Relaxed structures: amorphous Fe64Co20B10Ta6

A learned potential made each cell by melting and quenching, and DFT then relaxed it at 0 K.

A cell of the glass, with its volume free (10 B, 20 Co, 64 Fe and 6 Ta atoms), relaxed in r2SCAN:
100
Lattice="10.4574 0 0 0 10.4574 0 0 0 10.4574" pbc="T T T"
Fe 2.537 5.117 0.071
Fe 5.365 9.88 0.121
B 1.875 7.276 0.291
Fe 9.959 1.549 0.486
B 7.689 4.415 0.479
Co 5.822 3.298 0.717
Fe 6.377 6.023 0.737
Co 10.228 7.665 0.712
Fe 7.488 0.757 0.9
Fe 3.894 7.036 0.993
B 3.261 10.367 0.992
B 5.834 8.001 1.089
Fe 1.049 9.657 1.103
Co 1.916 1.467 1.286
Co 0.531 3.596 1.295
Co 3.357 3.299 1.495
Co 9.361 5.401 1.554
Fe 8.455 2.929 1.799
Fe 4.929 1.063 1.869
Fe 8.031 7.416 1.939
Fe 9.164 9.583 2.095
Fe 4.676 5.114 2.164
Co 6.666 9.484 2.2
Ta 1.696 5.645 2.323
Fe 4.329 8.982 2.324
Fe 2.075 8.096 2.524
Fe 7.2 4.827 2.557
Fe 2.621 0.074 3.02
Ta 10.318 1.307 2.966
Fe 5.756 3.042 3.125
Fe 5.919 7.191 3.079
Fe 1.783 2.979 3.338
Fe 10.039 7.095 3.319
Co 10.071 4.312 3.433
Fe 7.527 0.974 3.505
Fe 3.709 6.807 3.804
Fe 0.503 9.291 3.932
Fe 3.835 1.886 4.03
Fe 3.626 4.33 4.092
Fe 7.78 8.838 4.084
Co 5.38 10.288 4.105
Co 7.986 6.222 4.198
Co 8.106 3.315 4.272
Fe 5.813 5.256 4.738
Fe 1.433 7.288 4.951
Fe 1.728 0.666 5.055
Fe 0.12 2.701 5.092
Fe 3.417 9.033 5.053
Fe 9.374 0.102 5.155
Fe 1.604 4.923 5.239
Fe 6.276 2.015 5.275
Co 6.097 7.625 5.488
Fe 9.571 5.096 5.568
Co 2.427 2.829 5.819
Ta 9.166 7.792 5.947
Co 3.489 6.341 6.136
Fe 4.326 0.898 6.164
B 7.401 6.164 6.231
Fe 8.695 2.083 6.333
Fe 4.658 3.548 6.27
Fe 7.209 4.135 6.424
Ta 6.783 10.015 6.389
Fe 0.83 9.185 6.553
Fe 0.678 1.257 7.004
B 2.499 7.964 6.966
Fe 0.897 6.508 7.216
Fe 5.392 5.767 7.369
Co 4.572 8.362 7.382
Ta 0.367 3.817 7.511
Fe 2.847 10.017 7.505
Fe 9.287 10.077 7.539
Co 6.795 2.022 7.657
Fe 8.915 5.643 7.767
Fe 7.202 7.596 7.82
Co 2.943 2.095 7.922
Fe 2.894 4.595 7.899
B 8.42 3.483 8.023
Co 4.954 0.354 8.344
Fe 9.464 1.739 8.647
Co 5.076 3.084 8.617
Fe 9.468 7.892 8.608
B 6.022 9.125 8.626
Fe 3.097 6.816 8.756
Fe 7.399 0.118 8.955
Fe 6.902 4.72 8.97
Fe 1.203 8.375 8.968
Ta 1.272 0.455 9.318
Fe 5.444 7.332 9.472
Fe 1.441 2.991 9.723
B 3.424 3.43 9.716
Fe 0.502 5.869 9.651
Co 4.675 5.087 9.831
B 5.899 1.441 9.93
Fe 7.609 2.57 9.854
Fe 9.467 3.98 9.868
Fe 8.456 6.296 10.031
Fe 3.263 8.951 9.985
Fe 9.496 9.832 10.046
Fe 3.813 1.459 10.13
Fe 7.514 8.54 10.313

A cell of the glass, with its volume free (10 B, 20 Co, 64 Fe and 6 Ta atoms), relaxed in r2SCAN:
100
Lattice="10.4669 0 0 0 10.4669 0 0 0 10.4669" pbc="T T T"
Ta 7.699 2.3 0.016
Fe 3.812 0.029 0.386
Fe 8.233 4.733 0.38
B 6.003 3.876 0.655
Fe 1.528 4.81 0.668
Fe 6.5 0.229 0.828
Fe 3.87 3.81 0.905
Fe 3.638 6.274 1.144
Ta 8.759 7.313 1.059
B 10.045 5.288 1.225
Fe 9.736 1.165 1.29
Fe 6.276 6.038 1.27
B 3.44 1.818 1.357
Fe 1.096 7.03 1.45
Fe 3.03 8.542 1.839
Ta 5.547 8.623 1.83
Fe 0.269 9.297 1.772
Fe 5.512 2.076 1.948
Fe 1.468 2.655 1.911
Co 2.013 0.401 2.054
Fe 9.623 3.381 2.142
Fe 8.233 9.644 2.139
Fe 7.219 3.795 2.381
Fe 5.028 4.396 2.79
Fe 7.795 1.502 2.888
Co 2.643 4.755 2.897
Co 8.586 5.569 2.857
Fe 4.108 0.226 3.129
Fe 0.431 5.457 3.197
Fe 4.875 6.634 3.325
Fe 3.407 2.504 3.437
Fe 7.423 7.623 3.414
Co 9.845 7.927 3.535
Fe 10.087 1.026 3.597
Fe 2.455 6.898 3.63
Co 6.373 10.217 3.748
Fe 1.714 9.135 3.841
Fe 0.859 3.314 4.304
Fe 8.775 3.373 4.326
Fe 6.038 2.697 4.378
Fe 4.323 8.653 4.432
Fe 1.794 1.032 4.543
Co 8.59 9.844 4.465
Ta 6.714 5.356 4.701
Co 3.784 4.348 4.914
B 0.584 7.192 4.988
Fe 9.535 5.605 5.134
Co 7.661 1.405 5.477
Fe 1.726 5.379 5.61
Co 4.319 6.475 5.587
Fe 6.488 7.889 5.573
Fe 0.327 9.417 5.743
Co 8.894 7.778 5.845
Fe 3.128 10.137 5.832
Fe 4.282 1.869 5.886
Co 2.37 7.733 5.869
Fe 10.104 1.484 5.958
Ta 5.769 10.297 6.287
Fe 2.19 2.883 6.375
Fe 7.778 3.638 6.428
Co 10.256 3.891 6.537
Fe 5.349 4.093 6.632
B 1.39 0.565 6.742
Fe 8.491 9.921 6.778
Fe 8.116 6.007 7.164
Fe 0.344 6.71 7.169
Fe 4.334 8.351 7.314
Co 5.76 6.245 7.466
Co 3.352 5.662 7.629
Fe 1.942 8.967 7.669
Fe 6.104 1.867 7.845
Co 8.71 2.061 7.924
Co 6.805 8.317 7.871
Ta 3.195 0.758 8.239
Fe 0.693 2.131 8.174
Fe 3.784 3.333 8.203
Fe 10.447 10.251 8.254
Fe 1.329 4.552 8.372
Co 9.173 4.399 8.548
Co 6.791 3.98 8.647
Fe 9.067 8.082 8.556
B 0.658 7.984 8.821
Fe 7.738 0.156 8.85
B 3.495 9.042 9.131
Fe 5.39 10.042 9.077
Fe 7.291 6.338 9.394
Fe 2.414 6.898 9.512
B 9.66 1.292 9.575
Fe 5.04 5.161 9.602
B 3.001 4.805 9.668
Fe 10.3 6.088 9.702
Fe 4.887 7.593 9.734
Co 4.997 2.16 10.013
Fe 2.375 2.696 9.991
Fe 7.06 8.629 10.216
Fe 1.773 9.205 10.207
Co 1.058 0.884 10.321
Fe 10.318 3.278 10.299
B 0.066 8.104 10.403
Fe 9.276 9.811 10.398

A cell of the glass, with its volume free (10 B, 20 Co, 64 Fe and 6 Ta atoms), relaxed in r2SCAN:
100
Lattice="10.4765 0 0 0 10.4765 0 0 0 10.4765" pbc="T T T"
Fe 4.925 0.804 0.063
Fe 9.415 4.414 0.077
Fe 0.535 6.499 0.122
Co 1.209 3.749 0.395
Fe 4.247 8.976 0.383
Fe 7.442 1.109 0.458
Fe 5.096 4.888 0.648
Fe 10.216 10.409 0.574
B 0.871 1.735 0.723
Fe 3.475 6.741 0.913
B 8.278 9.701 0.957
Fe 7.277 3.746 1.059
B 1.962 5.49 1.075
Co 2.707 2.02 1.375
Fe 8.568 6.181 1.43
Fe 9.443 2.265 1.471
Fe 5.936 7.088 1.515
Co 1.984 8.778 1.486
Fe 5.225 2.471 1.876
Co 3.163 4.264 1.953
Fe 3.584 0.136 2.127
Fe 10.19 8.378 2.051
Fe 0.313 5.237 2.228
Ta 6.132 10.142 2.173
Fe 7.848 8.222 2.347
Co 8.857 0.098 2.75
Fe 0.943 3.037 2.747
Fe 4.163 8.279 2.713
Ta 0.936 0.495 2.82
Co 8.825 4.236 2.916
Fe 2.04 6.801 2.93
Fe 7.444 2.114 3
Co 6.297 4.382 3.109
Co 4.468 5.98 3.31
B 2.645 9.326 3.445
B 4.463 3.845 3.532
Fe 3.292 2.137 3.663
Fe 7.338 6.307 3.74
Fe 9.713 6.65 3.858
Fe 6.04 8.306 4.066
Fe 9.487 2.152 4.203
Co 0.905 8.657 4.168
Fe 2.545 4.438 4.281
Fe 4.608 10.448 4.394
Fe 7.156 0.118 4.524
Fe 8.583 8.712 4.518
Fe 5.668 2.264 4.587
Fe 0.08 4.449 4.707
Fe 2.252 0.11 5.011
Fe 1.303 2.299 5.089
Fe 3.496 8.176 5.073
Ta 7.651 4.257 5.409
Fe 1.694 6.468 5.391
Fe 5.46 6.483 5.456
Fe 4.622 4.332 5.591
Ta 10.127 0.008 5.752
Co 10.236 7.628 5.87
Fe 7.811 1.79 6.025
B 5.792 0.752 6.147
Fe 3.602 2.193 6.145
Fe 7.7 7.089 6.175
Co 5.887 9.028 6.263
Co 9.635 5.463 6.584
Fe 3.898 10.21 6.703
Fe 1.978 4.437 6.773
Fe 1.788 8.839 6.765
Co 7.857 10.034 6.85
Ta 10.086 2.852 6.88
Co 5.939 2.736 7.115
Fe 3.544 6.475 7.181
Fe 1.636 0.953 7.279
B 5.47 7.383 7.358
Fe 6.261 5.427 7.597
Fe 9.317 8.493 7.654
Ta 0.944 6.795 8.039
Fe 4.233 4.085 8.083
Co 8.086 1.687 8.314
Fe 8.199 3.976 8.335
Fe 6.168 0.246 8.396
Fe 3.968 1.409 8.445
Co 7.086 7.977 8.361
B 2.723 9.948 8.417
Co 4.588 8.921 8.493
Fe 1.944 2.863 8.669
Co 0.277 4.513 8.693
Fe 0.557 9.786 8.724
Fe 8.944 6.239 8.756
Fe 8.566 10.144 9.24
Co 10.264 1.97 9.445
Fe 4.853 6.737 9.381
Fe 6.117 2.86 9.518
Fe 2.635 5.298 9.502
Fe 2.466 8.125 9.47
B 8.339 2.711 10.049
Fe 7.055 5.835 10.005
Co 2.143 0.35 10.227
Fe 3.779 3.096 10.222
Fe 9.042 8.035 10.301
Fe 6.595 8.899 10.391
B 0.633 8.627 10.452

A cell of the glass, with its volume free (10 B, 20 Co, 64 Fe and 6 Ta atoms), relaxed in r2SCAN:
100
Lattice="10.4489 0 0 0 10.4489 0 0 0 10.4489" pbc="T T T"
Ta 1.791 10.224 0.221
Fe 4.798 2.135 0.268
Co 7.676 9.972 0.426
Co 3.654 8.109 0.593
Fe 6.379 7.994 0.735
B 8.289 7.217 0.803
Fe 8.845 4.081 0.87
Fe 9.771 8.799 0.88
Fe 4.883 10.097 0.874
B 9.838 0.509 0.958
Co 0.752 2.202 0.981
Fe 5.016 6.047 1.108
Fe 1.275 7.564 1.322
Fe 7.084 1.611 1.361
Fe 1.007 4.78 1.636
Fe 6.14 3.894 1.742
Fe 3.601 3.971 1.811
Fe 3.076 1.443 1.954
Co 9.693 6.488 2.107
B 6.526 9.719 2.222
B 5.089 2.238 2.282
Fe 7.358 5.953 2.304
Fe 3.095 6.489 2.331
Fe 9.41 2.108 2.439
Co 0.776 0.25 2.592
B 7.931 3.44 2.592
Fe 7.953 8.169 2.729
Fe 8.592 10.373 2.651
Co 5.257 8.109 2.863
Ta 2.827 9.167 2.899
Fe 4.968 0.421 3.177
Co 9.59 4.429 3.306
Fe 10.433 8.598 3.32
Fe 5.104 5.534 3.447
Ta 1.275 2.735 3.592
Co 1.04 6.372 3.594
Fe 6.995 1.894 3.734
Co 2.648 4.778 3.854
Fe 4.692 3.172 4.088
Fe 7.239 4.537 4.167
Co 6.746 9.846 4.322
Co 2.825 0.937 4.374
Fe 9.083 6.415 4.447
Fe 9.735 0.727 4.559
Fe 3.779 7.082 4.698
Ta 6.652 7.344 4.979
Co 4.186 9.367 5.002
Fe 8.895 8.953 5.105
Fe 9.097 2.9 5.239
B 3.948 4.896 5.318
Fe 1.16 9.924 5.316
Fe 0.443 4.589 5.379
Co 5.081 1.279 5.472
Fe 0.441 7.514 5.508
Fe 2.867 3.221 5.822
Fe 6.707 3.059 5.859
Co 5.754 5.288 5.865
Fe 7.486 0.763 6.059
Fe 2.249 5.952 6.088
Fe 1.012 1.914 6.174
Co 8.311 5.018 6.419
B 4.836 3.4 6.456
B 8.759 7.258 6.478
Fe 2.472 8.374 6.588
Fe 3.202 0.691 6.784
Co 4.774 7.504 6.999
Fe 7.423 8.881 6.998
Fe 5.287 9.867 6.989
Fe 9.686 0.803 7.171
Fe 10.062 8.8 7.371
Fe 10.127 3.435 7.484
Fe 4.026 5.193 7.491
Fe 8.041 2.585 7.678
Fe 6.99 6.623 7.732
Co 1.809 4.218 7.8
Ta 0.126 6.158 7.758
Fe 5.75 1.682 7.949
Co 1.484 10.145 7.895
Fe 6.221 4.292 7.997
B 2.644 6.824 8.022
Fe 3.732 2.903 8.19
Fe 7.683 0.25 8.562
Fe 1.226 1.813 8.722
Fe 3.412 8.743 8.799
Co 8.646 4.677 8.873
Fe 5.87 9.069 9.126
Fe 3.844 0.597 9.158
Fe 4.942 6.7 9.247
Fe 8.488 7.933 9.226
Fe 1.077 8.038 9.309
Fe 9.923 10.182 9.389
Fe 9.311 2.043 9.801
Fe 0.396 4.039 9.759
B 6.114 0.735 9.898
Fe 6.966 2.986 9.863
Co 4.809 4.325 9.941
Ta 2.514 5.761 10.067
Fe 7.078 5.69 10.229
Fe 2.561 2.994 10.303
Fe 10.017 6.293 10.318
